Relaxed structures: R-3m CuInO2(01-12) on I-42d AgAlS2(110)

4 cells of CuInO2(01-12) on 2 of AgAlS2(110), with [2-1-10] along [1-11]; the film is strained by +4.3% and −1.1% in the plane and −2.2% along its normal. The learned potential PET-MAD placed the film on the substrate, for up to three pairs of terminations. DFT then relaxed up to 6 Å on each side of the interface, with the rest of the substrate held and the rest of the film rigid, and the same atoms of each slab alone.

The interface (18 Ag, 18 Al, 36 Cu, 36 In, 72 O and 36 S atoms), relaxed in r2SCAN+rVV10:
216
Lattice="6.5342 0 0 -3.0976 12.696 0 0 0 53.76" pbc="T T F"
S 4.639 3.828 6.58
S 3.09 10.176 6.58
S 2.456 0.876 7.243
S 0.907 7.224 7.243
Al 2.968 2.999 7.622
Ag -1.298 5.989 7.561
Al 1.419 9.347 7.622
Ag -2.847 12.337 7.561
Ag 5.514 3.275 8.879
Ag 3.965 9.623 8.879
S 1.521 4.042 8.962
S -0.028 10.39 8.962
Al 1.729 6.293 9.101
Al 0.18 12.641 9.101
S 5.388 0.724 9.351
S 3.84 7.072 9.351
S 2.159 0.625 10.958
S 0.61 6.973 10.958
Al 0.005 0.001 11.144
Al -1.544 6.349 11.144
Ag 2.505 3.14 11.154
Ag 0.956 9.488 11.154
S 4.874 4.096 11.278
S 3.325 10.443 11.278
S 5.634 0.933 12.975
S 4.085 7.281 12.975
Ag 3.267 0 13.153
Al -0.774 3.174 13.153
Ag 1.718 6.348 13.153
Al -2.323 9.522 13.153
S 1.372 3.828 13.331
S -0.176 10.175 13.331
S 4.639 3.828 14.993
S 3.091 10.175 14.993
Ag 0 0 15.171
Al 2.493 3.174 15.171
Ag -1.549 6.348 15.171
Al 0.944 9.522 15.171
S 2.367 0.933 15.349
S 0.818 7.281 15.349
S 1.592 4.107 17.011
S 0.043 10.455 17.011
Al 3.267 0 17.189
Ag -0.774 3.174 17.189
Al 1.718 6.348 17.189
Ag -2.323 9.522 17.189
S 5.414 0.654 17.367
S 3.865 7.002 17.367
S 2.129 0.722 18.989
S 0.585 7.077 19.013
Al 0.001 0.003 19.207
Al -1.546 6.363 19.213
Ag 2.567 3.311 19.281
Ag 0.824 9.682 19.331
S 3.263 10.452 19.341
S 5.001 4.112 19.402
Ag 0.153 12.363 20.938
S 5.585 0.917 21.031
Ag 1.588 6.021 21.039
S 3.895 7.224 21.007
Al -0.602 3.13 21.24
Al 3.966 9.476 21.257
S -0.403 9.929 21.536
S 1.554 3.566 21.644
Ag -1.016 6.563 22.742
S 2.656 10.415 22.845
S 4.688 4.04 22.871
Ag 0.4 0.137 23.021
Al 0.85 9.053 23.202
S 2.809 0.448 23.311
Al 2.92 2.645 23.276
S 1.281 6.889 23.45
O 0.294 9.458 24.862
O 3.05 3.005 25.04
O 0.098 3.002 25.252
In 4.935 4.186 25.55
Cu -0.041 7.549 25.495
O 3.659 9.296 25.479
Cu 0.157 1.221 25.646
In 1.592 4.442 25.649
In -1.324 10.666 25.643
Cu 3.151 1.151 25.699
Cu 3.64 7.495 25.728
In 2.009 10.612 25.651
O 3.376 5.663 26.003
O 3.576 12.091 26.036
O -0.052 5.733 26.111
O 0.327 11.988 26.123
O 4.939 3.993 27.736
O 1.722 4.05 27.77
O -1.351 10.384 27.798
O 1.915 10.364 27.794
Cu 1.759 2.237 28.203
Cu 4.921 2.215 28.224
In 0.063 5.393 28.24
In 3.366 5.413 28.217
Cu -1.441 8.573 28.217
In 3.542 11.766 28.237
Cu 1.835 8.578 28.275
In 0.274 11.746 28.256
O 4.993 0.439 28.728
O 1.724 0.455 28.724
O -1.533 6.791 28.732
O 1.739 6.786 28.718
O 0.135 5.091 30.364
O 3.402 5.091 30.364
O 0.22 11.439 30.364
O 3.487 11.439 30.364
In 1.692 0.122 30.888
In 4.959 0.122 30.888
Cu 0.1 3.297 30.891
Cu 3.367 3.297 30.891
In -1.491 6.47 30.888
In 1.776 6.47 30.888
Cu 0.185 9.645 30.891
Cu 3.452 9.645 30.891
O 0.066 1.501 31.413
O 3.333 1.501 31.413
O 0.151 7.849 31.413
O 3.418 7.849 31.413
O 1.781 6.022 33.018
O 5.048 6.022 33.018
O -1.401 12.37 33.018
O 1.866 12.37 33.018
In 0.071 1.053 33.541
In 3.338 1.053 33.541
Cu 1.746 4.228 33.545
Cu 5.013 4.228 33.545
In 0.155 7.401 33.541
In 3.422 7.401 33.541
Cu -1.436 10.576 33.545
Cu 1.831 10.576 33.545
O 1.712 2.433 34.066
O 4.979 2.433 34.066
O -1.47 8.78 34.066
O 1.797 8.78 34.066
O 0.076 0.606 35.672
O 3.343 0.606 35.672
O 0.16 6.954 35.672
O 3.427 6.954 35.672
In 1.716 1.984 36.195
In 4.984 1.984 36.195
Cu 0.125 5.16 36.199
Cu 3.392 5.16 36.199
In -1.466 8.332 36.195
In 1.801 8.332 36.195
Cu 0.21 11.508 36.199
Cu 3.477 11.508 36.199
O 0.091 3.364 36.72
O 3.358 3.364 36.72
O 0.176 9.712 36.72
O 3.443 9.712 36.72
O 1.721 1.537 38.325
O 4.989 1.537 38.325
O -1.461 7.885 38.325
O 1.806 7.885 38.325
In 0.095 2.915 38.849
In 3.362 2.915 38.849
In 0.18 9.263 38.849
In 3.447 9.263 38.849
Cu 1.771 6.091 38.853
Cu 5.038 6.091 38.853
Cu -1.411 12.439 38.853
Cu 1.856 12.439 38.853
O 1.737 4.295 39.374
O 5.004 4.295 39.374
O -1.446 10.643 39.374
O 1.822 10.643 39.374
O 0.1 2.468 40.979
O 3.367 2.468 40.979
O 0.185 8.816 40.979
O 3.452 8.816 40.979
Cu 0.065 0.674 41.506
Cu 3.332 0.674 41.506
In 1.741 3.846 41.503
In 5.008 3.846 41.503
Cu 0.15 7.022 41.506
Cu 3.417 7.022 41.506
In -1.441 10.194 41.503
In 1.826 10.194 41.503
O 0.116 5.226 42.028
O 3.383 5.226 42.028
O 0.201 11.574 42.028
O 3.468 11.574 42.028
O 1.743 3.494 43.652
O 5.01 3.494 43.652
O -1.439 9.842 43.652
O 1.828 9.842 43.652
Cu 1.707 1.692 44.053
Cu 4.974 1.692 44.053
Cu -1.475 8.04 44.053
Cu 1.792 8.04 44.053
In 0.115 4.857 44.169
In 3.382 4.857 44.169
In 0.199 11.205 44.169
In 3.466 11.205 44.169
O -1.514 6.257 44.541
O 1.753 6.257 44.541
O -1.429 12.604 44.541
O 1.838 12.604 44.541
O 0.112 4.671 46.375
O 3.379 4.671 46.375
O 0.197 11.019 46.375
O 3.464 11.019 46.375
Cu 0.077 2.824 46.714
Cu 3.344 2.824 46.714
In 1.759 6.178 46.691
In 5.026 6.178 46.691
Cu 0.162 9.172 46.714
Cu 3.429 9.172 46.714
In -1.424 12.526 46.691
In 1.843 12.526 46.691
O 0.045 1.038 47.186
O 3.312 1.038 47.186
O 0.13 7.386 47.186
O 3.397 7.386 47.186

The strained slab of R-3m CuInO2(01-12) alone (36 Cu, 36 In and 72 O atoms), relaxed in r2SCAN+rVV10:
144
Lattice="6.5342 0 0 -3.0976 12.696 0 0 0 35.84" pbc="T T F"
O 0.121 2.881 6.937
O 3.388 2.881 6.937
O 0.206 9.229 6.937
O 3.473 9.229 6.937
Cu 0.088 1.091 7.388
Cu 3.355 1.091 7.388
In 1.759 4.088 7.434
In 5.026 4.088 7.434
Cu 0.173 7.439 7.388
Cu 3.44 7.439 7.388
In -1.424 10.436 7.434
In 1.843 10.436 7.434
O 0.136 5.597 7.728
O 3.404 5.597 7.728
O 0.221 11.945 7.728
O 3.489 11.945 7.728
O 1.764 4.04 9.577
O 5.031 4.04 9.577
O -1.418 10.388 9.576
O 1.849 10.388 9.576
In 0.134 5.438 9.943
In 3.401 5.438 9.943
In 0.219 11.786 9.943
In 3.486 11.786 9.943
Cu 1.726 2.258 10.071
Cu 4.993 2.258 10.071
Cu -1.457 8.606 10.071
Cu 1.811 8.606 10.071
O 1.687 0.452 10.454
O 4.954 0.452 10.454
O -1.495 6.8 10.454
O 1.772 6.8 10.454
O 0.134 5.073 12.084
O 3.401 5.073 12.084
O 0.218 11.421 12.084
O 3.485 11.421 12.084
In 1.69 0.104 12.608
In 4.957 0.104 12.608
Cu 0.098 3.279 12.611
Cu 3.366 3.279 12.611
In -1.493 6.452 12.608
In 1.774 6.452 12.608
Cu 0.183 9.627 12.611
Cu 3.45 9.627 12.611
O 0.064 1.483 13.133
O 3.331 1.483 13.133
O 0.149 7.831 13.133
O 3.416 7.831 13.133
O 1.779 6.005 14.738
O 5.046 6.005 14.738
O -1.403 12.353 14.738
O 1.864 12.353 14.738
In 0.069 1.035 15.261
In 3.336 1.035 15.261
Cu 1.744 4.21 15.265
Cu 5.011 4.21 15.265
In 0.153 7.383 15.261
In 3.42 7.383 15.261
Cu -1.438 10.558 15.265
Cu 1.829 10.558 15.265
O 1.71 2.414 15.787
O 4.977 2.414 15.787
O -1.472 8.762 15.787
O 1.795 8.762 15.787
O 0.074 0.588 17.392
O 3.341 0.588 17.392
O 0.158 6.936 17.392
O 3.425 6.936 17.392
In 1.714 1.966 17.915
In 4.982 1.966 17.915
Cu 0.123 5.141 17.919
Cu 3.39 5.141 17.919
In -1.468 8.314 17.915
In 1.799 8.314 17.915
Cu 0.208 11.489 17.919
Cu 3.475 11.489 17.919
O 0.089 3.346 18.44
O 3.356 3.346 18.44
O 0.174 9.694 18.44
O 3.441 9.694 18.44
O 1.72 1.519 20.046
O 4.987 1.519 20.046
O -1.463 7.867 20.046
O 1.804 7.867 20.046
In 0.093 2.897 20.569
In 3.361 2.897 20.569
Cu 1.769 6.073 20.573
Cu 5.036 6.073 20.573
In 0.178 9.245 20.569
In 3.445 9.245 20.569
Cu -1.413 12.421 20.573
Cu 1.854 12.421 20.573
O 1.735 4.277 21.094
O 5.002 4.277 21.094
O -1.447 10.625 21.094
O 1.82 10.625 21.094
O 0.098 2.45 22.699
O 3.365 2.45 22.699
O 0.183 8.798 22.699
O 3.45 8.798 22.699
Cu 0.063 0.656 23.226
Cu 3.33 0.656 23.226
In 1.739 3.828 23.223
In 5.006 3.828 23.223
Cu 0.148 7.004 23.226
Cu 3.415 7.004 23.226
In -1.443 10.176 23.223
In 1.824 10.176 23.223
O 0.114 5.208 23.748
O 3.381 5.208 23.748
O 0.199 11.556 23.748
O 3.466 11.556 23.748
O 1.741 3.476 25.372
O 5.008 3.476 25.372
O -1.441 9.824 25.372
O 1.826 9.824 25.372
Cu 1.705 1.674 25.773
Cu 4.972 1.674 25.773
Cu -1.477 8.022 25.773
Cu 1.79 8.022 25.773
In 0.113 4.839 25.889
In 3.38 4.839 25.889
In 0.197 11.187 25.889
In 3.465 11.187 25.889
O -1.516 6.239 26.261
O 1.751 6.239 26.261
O -1.431 12.587 26.261
O 1.836 12.587 26.261
O 0.11 4.653 28.095
O 3.377 4.653 28.095
O 0.195 11.001 28.095
O 3.462 11.001 28.095
Cu 0.075 2.806 28.434
Cu 3.342 2.806 28.434
In 1.757 6.16 28.411
In 5.024 6.16 28.411
Cu 0.16 9.154 28.434
Cu 3.427 9.154 28.434
In -1.426 12.508 28.411
In 1.841 12.508 28.411
O 0.043 1.02 28.907
O 3.31 1.02 28.907
O 0.128 7.368 28.907
O 3.395 7.368 28.907
